Relaxed structures from a DFT study of the gas-phase abstraction Ti(N(CH3)2)4 + H → Ti(CH3NCH2)(N(CH3)2)3 + H2

They can include metastable forms and fragments. Learned potentials proposed many of the starting structures.

The reactants' complex (8 C, 25 H, 4 N and 1 Ti atoms, doublet), relaxed in ωB97X-D3(BJ):
38
pbc="F F F"
Ti -0.174 -0.003 0.114
C 1.006 -2.394 1.498
H 1.683 -2.37 2.375
H -0.026 -2.436 1.874
H 1.216 -3.336 0.952
N 1.193 -1.229 0.657
C 2.559 -1.113 0.19
H 2.692 -0.201 -0.411
H 3.274 -1.058 1.035
H 2.858 -1.976 -0.438
C 0.781 0.749 -2.575
H 0.621 1.72 -3.087
H 0.982 -0.006 -3.361
H 1.692 0.848 -1.966
N -0.356 0.389 -1.753
C -1.578 0.307 -2.526
H -1.794 1.266 -3.038
H -2.431 0.076 -1.874
H -1.518 -0.473 -3.312
C 1.702 1.817 1.775
H 1.822 0.829 2.24
H 1.298 2.52 2.526
H 2.696 2.188 1.465
N 0.837 1.716 0.616
C 0.556 3.004 0.012
H 0.143 3.718 0.748
H -0.161 2.884 -0.811
H 1.491 3.437 -0.39
C -1.966 -2.067 -0.127
H -1.101 -2.241 -0.793
H -2.038 -2.941 0.55
H -2.873 -2.058 -0.763
N -1.807 -0.824 0.609
C -2.916 -0.554 1.491
H -3.871 -0.479 0.933
H -2.752 0.392 2.023
H -3.043 -1.358 2.244
H -0.697 1.257 1.302
